Relaxed point defects in ZrCu2Cl6 (C2)

Each is one defect in a periodic cell, named by the atoms that it adds and removes. Nearby atoms may have rearranged, and its site needn't be the most stable one. Unless it was free, the lattice is the bulk crystal's, which may come from another functional.

One Cl vacancy (Cl35Cu12Zr6, charge +1), loosely relaxed in r2SCAN:
53
Lattice="0 -10.8848 0 9.9717 -5.4424 -0.3487 -0.5031 0 11.9601" pbc="T T T"
Cl 7.914 -5.445 1.05
Cl 4.559 -11.013 1.054
Cl 7.644 -9.007 1.134
Cl 7.707 -12.522 1.3
Cl 1.235 -5.449 1.259
Cl 4.463 -3.777 1.281
Cl 1.002 -9.23 1.438
Cl 4.184 -7.268 1.38
Cu 5.46 -9.13 1.819
Cu 8.843 -14.432 1.891
Cu 2.675 -4.263 2.457
Cu 7.487 -9.124 3.492
Cu 0.9 -8.984 4.037
Cl 8.755 -7.174 4.021
Cl 5.537 -12.493 4.116
Cl 8.665 -14.515 4.243
Cl 5.353 -8.979 4.274
Cl 2.116 -7.106 4.288
Cl 8.524 -10.85 4.418
Cu 4.327 -3.417 4.419
Cl 1.837 -10.947 4.541
Cl 2.046 -3.603 4.519
Cl 5.148 -5.482 4.591
Zr 6.398 -10.819 5.712
Zr 3.055 -5.594 5.972
Zr -0.205 -0.225 5.964
Cu 8.547 -14.196 6.843
Cl 4.282 -10.926 7.015
Cl 7.726 -5.415 6.998
Cl 7.39 -8.926 7.149
Cl 0.915 -5.508 7.222
Cl 7.332 -12.434 7.324
Cl 0.831 -9.093 7.306
Cl 4.083 -3.66 7.335
Cl 3.985 -7.238 7.461
Cl 0.759 -1.795 7.499
Cu 5.264 -9.163 7.937
Cu 1.97 -3.799 8.168
Cu 0.564 -9.035 9.608
Cu 7.253 -8.999 9.58
Cu 4.012 -3.614 9.855
Cl 8.366 -14.261 10.014
Cl 5.251 -12.597 10.139
Cl 8.481 -7.11 10.197
Cl 5.077 -9.088 10.307
Cl 1.761 -7.115 10.258
Cl 8.267 -10.822 10.369
Cl 4.903 -5.563 10.451
Cl 1.809 -3.56 10.495
Cl 1.407 -10.85 10.637
Zr 9.191 -16.011 11.369
Zr 6.166 -10.972 11.704
Zr 2.817 -5.56 11.835

One Cl vacancy (Cl35Cu12Zr6, charge -1), loosely relaxed in r2SCAN:
53
Lattice="0 -10.8848 0 9.9717 -5.4424 -0.3487 -0.5031 0 11.9601" pbc="T T T"
Zr 9.833 -5.647 -0.1
Zr 3.313 -5.507 -0.08
Cu 9.491 -14.025 0.693
Cl 7.745 -5.751 1.037
Cl 7.694 -12.644 1.24
Cl 4.601 -10.962 1.172
Cl 7.706 -9.144 1.195
Cl 1.209 -5.607 1.284
Cl 4.26 -7.187 1.433
Cl 4.342 -3.654 1.37
Cl 0.976 -1.871 1.625
Cu 5.531 -9.069 1.952
Cu 2.198 -3.819 2.164
Cu 0.674 -9.789 2.57
Cu 7.559 -9.076 3.602
Cu 4.273 -3.591 3.811
Cl 5.457 -12.534 4.175
Cl 8.799 -7.21 4.246
Cl 8.592 -14.535 4.282
Cl 8.512 -10.927 4.437
Cl 1.669 -10.644 4.437
Cl 5.393 -9.03 4.351
Cl 2.161 -7.103 4.437
Cl 2.104 -3.556 4.521
Cl 5.24 -5.441 4.586
Zr 9.628 -16.214 5.61
Zr 6.42 -10.952 5.774
Zr 3.123 -5.546 5.883
Cl 4.266 -10.864 7.03
Cl 7.628 -5.457 7.08
Cl 7.423 -9.059 7.17
Cl 7.325 -12.588 7.313
Cl 1.07 -5.353 7.284
Cl 4.184 -3.567 7.31
Cl 0.713 -8.948 7.453
Cl 4.11 -7.105 7.469
Cl 0.883 -1.431 7.523
Cu 1.949 -3.362 7.791
Cu 5.277 -9.086 7.941
Cu 8.608 -14.521 7.956
Cu 3.818 -3.691 9.605
Cu 7.262 -8.98 9.695
Cl 8.541 -7.154 9.989
Cu 0.514 -8.929 10.144
Cl 5.121 -12.598 10.212
Cl 8.256 -14.548 10.3
Cl 5.077 -9.073 10.345
Cl 1.838 -7.099 10.293
Cl 8.209 -10.913 10.358
Cl 4.885 -5.447 10.526
Cl 1.78 -3.593 10.55
Cl 1.485 -10.793 10.885
Zr 6.136 -11.004 11.727

One Cu vacancy (Cl36Cu11Zr6, charge -1), loosely relaxed in r2SCAN:
53
Lattice="0 -10.8848 0 9.9717 -5.4424 -0.3487 -0.5031 0 11.9601" pbc="T T T"
Zr 6.634 -10.919 -0.131
Zr 3.252 -5.508 -0.092
Cl 7.867 -5.527 0.953
Cl 4.668 -10.818 1.176
Cl 7.747 -9.097 1.202
Cl 1.123 -5.352 1.197
Cl 7.632 -12.671 1.267
Cl 4.177 -7.113 1.338
Cl 4.302 -3.546 1.26
Cl 1.011 -8.997 1.405
Cl 1.003 -1.606 1.576
Cu 8.844 -14.608 1.809
Cu 2.168 -3.581 2.042
Cu 7.338 -9.447 3.377
Cu 4.2 -3.598 3.693
Cu 0.889 -9.055 3.841
Cl 8.764 -7.213 4.139
Cl 8.678 -14.55 4.209
Cl 5.464 -12.623 4.249
Cl 2.095 -7.126 4.28
Cl 8.521 -10.988 4.432
Cl 5.397 -9.093 4.372
Cl 5.161 -5.481 4.448
Cl 2.033 -3.612 4.449
Cl 1.859 -10.904 4.641
Zr 6.398 -10.917 5.746
Zr 3.105 -5.539 5.852
Zr -0.245 -0.147 5.967
Cl 7.647 -5.459 6.983
Cl 4.302 -10.92 7.118
Cl 7.466 -9.05 7.173
Cl 0.996 -5.482 7.175
Cl 4.115 -3.63 7.225
Cl 7.358 -12.558 7.344
Cl 4.074 -7.185 7.349
Cl 0.8 -9.07 7.381
Cl 0.77 -1.717 7.507
Cu 8.595 -14.44 7.716
Cu 5.343 -9.171 8.016
Cu 2.019 -3.717 8.083
Cu 7.348 -9.012 9.64
Cu 0.607 -9.045 9.795
Cu 3.94 -3.448 9.815
Cl 8.592 -7.118 10.039
Cl 8.424 -14.495 10.2
Cl 5.185 -12.489 10.155
Cl 1.727 -7.037 10.25
Cl 5.16 -8.972 10.347
Cl 8.225 -10.914 10.386
Cl 4.81 -5.407 10.447
Cl 1.729 -3.522 10.403
Cl 1.643 -10.83 10.647
Zr -0.479 -0.038 11.956

One Zr vacancy (Cl36Cu12Zr5, charge -4), loosely relaxed in r2SCAN:
53
Lattice="0 -10.8848 0 9.9717 -5.4424 -0.3487 -0.5031 0 11.9601" pbc="T T T"
Zr 6.611 -10.941 -0.214
Cu 9.495 -15.811 0.865
Cl 4.499 -10.798 1.089
Cl 7.686 -9.003 1.137
Cl 7.544 -12.551 1.215
Cl 1.296 -5.393 1.277
Cl 7.476 -5.437 1.342
Cl 4.39 -3.512 1.287
Cu 2.14 -3.291 1.36
Cl 1.162 -8.906 1.46
Cl 4.331 -7.038 1.508
Cl 0.853 -1.603 1.638
Cu 5.53 -8.99 1.913
Cu 0.486 -9.586 3.451
Cu 7.543 -8.96 3.517
Cu 4.049 -3.594 3.577
Cl 5.257 -12.436 4.174
Cl 8.772 -7.149 4.152
Cl 8.656 -14.476 4.286
Cl 8.399 -10.911 4.3
Cl 5.357 -8.926 4.308
Cl 2.234 -7.128 4.482
Cl 5.219 -5.279 4.543
Cl 1.845 -10.909 4.634
Cl 2.021 -3.613 4.556
Zr 6.349 -10.884 5.742
Zr 3.125 -5.432 5.873
Zr -0.25 -10.831 5.982
Cl 7.461 -9.058 7.043
Cl 7.626 -5.459 6.982
Cl 7.256 -12.577 7.126
Cl 4.259 -10.723 7.077
Cl 0.821 -9.05 7.338
Cl 1.068 -5.47 7.304
Cl 4.113 -3.485 7.328
Cl 4.228 -6.99 7.435
Cl 0.696 -1.723 7.445
Cu 5.44 -9.029 8.035
Cu 1.934 -3.527 8.099
Cu 8.983 -15.029 8.167
Cu 3.937 -3.543 9.762
Cl 8.628 -7.05 9.972
Cl 5.146 -12.486 10.119
Cl 8.334 -14.347 10.164
Cu 7.251 -8.677 10.193
Cl 1.999 -10.913 10.269
Cl 8.131 -10.796 10.325
Cl 5.028 -8.971 10.318
Cl 1.914 -7.121 10.394
Cl 4.961 -5.366 10.546
Cl 1.76 -3.579 10.468
Cu -0.026 -10.41 10.738
Zr 2.84 -5.513 11.837

One interstitial Cl atom (Cl37Cu12Zr6, charge +1), loosely relaxed in r2SCAN:
55
Lattice="0 -10.8848 0 9.9717 -5.4424 -0.3487 -0.5031 0 11.9601" pbc="T T T"
Zr 6.509 -10.954 -0.179
Zr 0.023 -0.042 0.027
Cl 1.364 -5.642 0.756
Cl 7.897 -5.364 1.005
Cl 7.328 -8.843 1.145
Cl 4.41 -10.961 1.164
Cl 4.363 -7.059 1.324
Cl 4.029 -3.601 1.31
Cl 7.527 -12.494 1.403
Cl 1.039 -8.992 1.408
Cl 1.032 -1.628 1.486
Cu 8.849 -14.398 1.832
Cu 5.244 -9.104 2.033
Cu 1.876 -4.009 2.223
Cl 9.843 -9.928 2.611
Cu 7.86 -9.429 3.407
Cu 4.483 -3.658 3.6
Cu 0.898 -8.909 3.832
Cl 8.71 -7.064 4.113
Cl 8.686 -14.422 4.221
Cl 2.219 -7.026 4.196
Cl 5.373 -12.501 4.276
Cl 5.71 -9.038 4.311
Cl 5.325 -5.519 4.443
Cl 2.392 -3.402 4.472
Cl 1.824 -10.802 4.598
Cl 8.383 -11.075 4.843
Zr 9.708 -5.475 5.599
Zr 3.236 -5.503 5.801
Zr 6.205 -11.021 6.018
Cl 7.644 -5.434 6.985
Cl 1.125 -5.388 7.088
Cl 4.039 -10.823 7.169
Cl 4.264 -3.571 7.191
Cl 7.304 -9.074 7.296
Cl 0.725 -8.942 7.341
Cl 4.171 -7.097 7.341
Cl 7.195 -12.637 7.493
Cl 0.749 -1.614 7.515
Cu 2.038 -3.479 7.797
Cu 8.585 -14.508 7.882
Cu 5.179 -9.105 8.033
Cu 4.082 -3.635 9.514
Cu 0.706 -9.009 9.752
Cu 7.185 -8.913 9.785
Cl 2.066 -7.164 10.053
Cl 8.473 -7.045 10.052
Cl 8.528 -14.377 10.242
Cl 5.087 -12.533 10.217
Cl 1.952 -3.619 10.268
Cl 4.957 -9.041 10.361
Cl 5.183 -5.379 10.381
Cl 8.109 -10.825 10.482
Cl 1.572 -10.887 10.577
Zr 3.041 -5.559 11.561

One interstitial Cl atom (Cl37Cu12Zr6, charge -1), loosely relaxed in r2SCAN:
55
Lattice="0 -10.8848 0 9.9717 -5.4424 -0.3487 -0.5031 0 11.9601" pbc="T T T"
Zr 6.383 -11.017 -0.137
Zr 3.187 -5.476 -0.035
Zr 0.121 -0.075 0.071
Cl 7.956 -5.519 1.014
Cl 7.503 -9.03 1.141
Cl 7.538 -12.714 1.205
Cl 1.028 -5.28 1.191
Cl 1.029 -8.886 1.371
Cl 4.271 -3.612 1.357
Cl 4.49 -11.07 1.491
Cl 4.08 -7.142 1.51
Cl 1.237 -1.44 1.743
Cu 8.86 -14.519 1.779
Cu 5.366 -9.067 2.014
Cu 2.111 -3.565 2.107
Cu 7.699 -9.046 3.517
Cu 0.967 -9.001 3.77
Cu 4.178 -3.615 3.774
Cl 8.552 -11.074 4
Cl 8.964 -7.134 3.991
Cl 1.857 -6.891 4.133
Cl 8.772 -14.485 4.171
Cl 5.516 -12.701 4.283
Cl 5.542 -9.02 4.37
Cl 5.073 -5.518 4.504
Cl 2.023 -3.449 4.499
Cl 2.05 -10.722 4.673
Zr 6.672 -11.014 5.646
Zr 2.946 -5.513 5.814
Zr -0.116 -10.917 5.907
Cl 8.021 -9.234 6.69
Cl 7.698 -5.389 6.7
Cl 4.644 -10.741 7.116
Cl 3.578 -7.353 7.109
Cl 0.873 -5.38 7.171
Cl 7.531 -12.618 7.252
Cl 4.106 -3.705 7.297
Cl 0.805 -9.026 7.39
Cu 5.931 -9.013 7.486
Cl 0.832 -1.593 7.534
Cu 8.642 -14.586 7.789
Cu 1.922 -3.601 8.015
Cl 6.29 -7.25 8.733
Cu 3.892 -3.675 9.689
Cu 0.638 -9.028 9.814
Cu 6.612 -9.014 9.989
Cl 8.417 -14.624 10.167
Cl 5.013 -12.606 10.2
Cl 7.898 -10.754 10.332
Cl 1.719 -7.035 10.297
Cl 8.953 -7.382 10.425
Cl 1.751 -3.592 10.428
Cl 1.678 -10.823 10.646
Cl 4.814 -5.401 10.744
Cl 4.522 -9.23 10.775

One interstitial Cu atom (Cl36Cu13Zr6, charge +1), loosely relaxed in r2SCAN:
55
Lattice="0 -10.8848 0 9.9717 -5.4424 -0.3487 -0.5031 0 11.9601" pbc="T T T"
Zr 9.951 -5.603 -0.264
Zr 6.695 -10.892 -0.154
Zr 3.335 -5.5 -0.108
Cl 7.838 -5.451 1.026
Cl 4.574 -10.883 1.117
Cl 7.698 -8.99 1.15
Cl 1.216 -5.534 1.199
Cl 7.627 -12.577 1.309
Cl 4.326 -3.555 1.261
Cl 1.026 -9.091 1.42
Cl 4.296 -7.124 1.434
Cl 0.928 -1.785 1.589
Cu 8.84 -14.517 1.85
Cu 5.538 -9.037 1.902
Cu 2.19 -3.723 2.037
Cu 7.527 -8.955 3.609
Cu 4.197 -3.605 3.693
Cu 0.884 -9.089 3.831
Cl 8.74 -7.076 4.015
Cl 5.344 -12.532 4.214
Cl 8.704 -14.427 4.254
Cl 8.452 -10.858 4.311
Cl 5.343 -8.952 4.301
Cl 2.16 -7.19 4.256
Cl 2.019 -3.639 4.426
Cl 5.184 -5.429 4.495
Cl 1.828 -10.954 4.587
Zr 6.385 -10.868 5.639
Zr 9.712 -5.495 5.605
Zr 3.061 -5.564 5.784
Cl 7.591 -5.477 6.943
Cl 4.144 -10.752 7.012
Cl 7.383 -8.999 7.127
Cl 0.956 -5.555 7.118
Cl 7.455 -12.525 7.173
Cl 4.051 -3.557 7.241
Cl 0.82 -9.14 7.394
Cl 4.078 -7.075 7.385
Cl 0.638 -1.722 7.514
Cu 1.8 -3.632 7.811
Cu 5.264 -9.008 7.966
Cu 8.949 -15.127 8.144
Cu 5.609 -11.919 8.222
Cu 3.713 -4.053 9.451
Cu 7.273 -9.069 9.568
Cl 8.479 -7.142 10.077
Cu 0.75 -8.979 10.243
Cl 1.948 -7.115 10.212
Cl 8.446 -14.501 10.25
Cl 5.114 -12.607 10.283
Cl 5.103 -9.041 10.337
Cl 8.216 -10.925 10.361
Cl 1.745 -3.662 10.401
Cl 4.964 -5.469 10.535
Cl 1.569 -10.988 10.677

One interstitial Zr atom (Cl36Cu12Zr7, charge +4), loosely relaxed in r2SCAN:
55
Lattice="0 -10.8848 0 9.9717 -5.4424 -0.3487 -0.5031 0 11.9601" pbc="T T T"
Zr 3.226 -5.612 -0.08
Zr 6.769 -11.156 0.022
Zr 0.079 -10.769 0.203
Cl 4.551 -10.854 1.009
Cl 7.871 -5.464 1.023
Cl 4.329 -3.595 1.109
Cl 7.709 -9.103 1.179
Cl 1.238 -5.565 1.242
Cl 4.548 -7.051 1.3
Cl 7.663 -12.753 1.472
Cl 1.064 -9.024 1.598
Cl 0.803 -1.761 1.566
Cu 2.134 -3.569 1.734
Cu 5.528 -9.066 1.916
Cu 8.92 -14.747 2.123
Cu 4.124 -3.854 3.401
Cu 7.515 -9.059 3.604
Cl 5.392 -12.751 4.044
Cu 0.926 -8.968 4.163
Cl 8.514 -7.052 4.206
Cl 5.33 -9.105 4.329
Cl 2.27 -7.179 4.276
Cl 2.003 -3.569 4.272
Cl 8.698 -14.484 4.41
Cl 8.492 -10.856 4.486
Cl 5.165 -5.465 4.491
Cl 1.817 -10.977 4.628
Zr 6.28 -11.152 5.492
Zr 2.99 -5.318 5.668
Zr -0.162 -0.168 5.96
Cl 4.227 -11.036 6.943
Cl 4.068 -3.535 7.145
Cl 1.051 -5.579 7.151
Cl 7.357 -5.241 7.193
Cl 7.327 -12.386 7.32
Cl 7.299 -8.761 7.327
Cl 4.164 -7.089 7.385
Cl 0.651 -9.167 7.495
Cl 0.556 -1.809 7.563
Cu 5.077 -9.258 7.818
Cu 8.524 -14.183 7.979
Cu 1.922 -3.699 7.959
Zr 6.264 -6.837 8.737
Cu 4.002 -3.28 9.505
Cu 7.483 -9.231 9.657
Cu 0.649 -9.114 9.892
Cl 5.242 -12.399 10.146
Cl 5.242 -8.77 10.136
Cl 8.373 -7.072 10.075
Cl 8.461 -14.429 10.333
Cl 2.018 -7.24 10.256
Cl 5.167 -5.243 10.273
Cl 1.907 -3.724 10.343
Cl 8.314 -11.024 10.521
Cl 1.505 -11.017 10.67

Cu in place of one Zr atom (Cl36Cu13Zr5, charge -3), loosely relaxed in r2SCAN:
54
Lattice="0 -10.8848 0 9.9717 -5.4424 -0.3487 -0.5031 0 11.9601" pbc="T T T"
Zr 6.568 -10.954 -0.192
Cu 9.558 -15.19 0.854
Cl 7.839 -5.513 0.948
Cl 4.468 -10.875 1.144
Cl 7.543 -12.593 1.199
Cl 7.626 -9.032 1.183
Cl 1.337 -5.405 1.228
Cl 4.511 -3.566 1.263
Cl 4.466 -6.989 1.484
Cl 1.416 -8.709 1.579
Cu 2.326 -3.405 1.599
Cu 5.447 -9.043 1.94
Cl 0.918 -1.785 1.865
Cu 0.627 -9.424 3.538
Cu 7.533 -8.97 3.608
Cu 4.072 -3.576 3.598
Cl 5.238 -12.436 4.137
Cl 8.709 -7.098 4.131
Cl 8.696 -14.457 4.253
Cl 8.394 -10.915 4.309
Cl 5.319 -8.926 4.301
Cl 2.247 -7.164 4.517
Cl 5.216 -5.299 4.537
Cl 1.852 -10.924 4.642
Cl 2.029 -3.638 4.57
Zr 9.718 -16.267 5.625
Zr 6.324 -10.897 5.718
Zr 3.136 -5.454 5.895
Cl 7.601 -5.433 6.948
Cl 7.408 -9.07 7.048
Cl 7.229 -12.594 7.089
Cl 4.233 -10.758 7.064
Cl 1.067 -5.482 7.307
Cl 4.135 -3.474 7.303
Cl 0.832 -9.058 7.366
Cl 4.243 -6.988 7.469
Cl 0.704 -1.695 7.464
Cu 5.358 -9.032 8.022
Cu 1.939 -3.533 8.006
Cu 8.896 -14.915 8.076
Cu 4.012 -3.589 9.68
Cl 8.428 -7.13 9.765
Cl 8.167 -14.094 10.014
Cu 7.102 -8.825 10.014
Cl 5.04 -12.444 10.121
Cl 4.91 -9.023 10.346
Cl 8.122 -10.8 10.39
Cl 1.93 -7.172 10.405
Cl 1.823 -3.612 10.427
Cl 4.998 -5.419 10.48
Cl 1.648 -11.039 10.672
Cu 0.001 -9.733 10.75
Zr 2.893 -5.522 11.808
Cu -0.475 -1.003 11.948
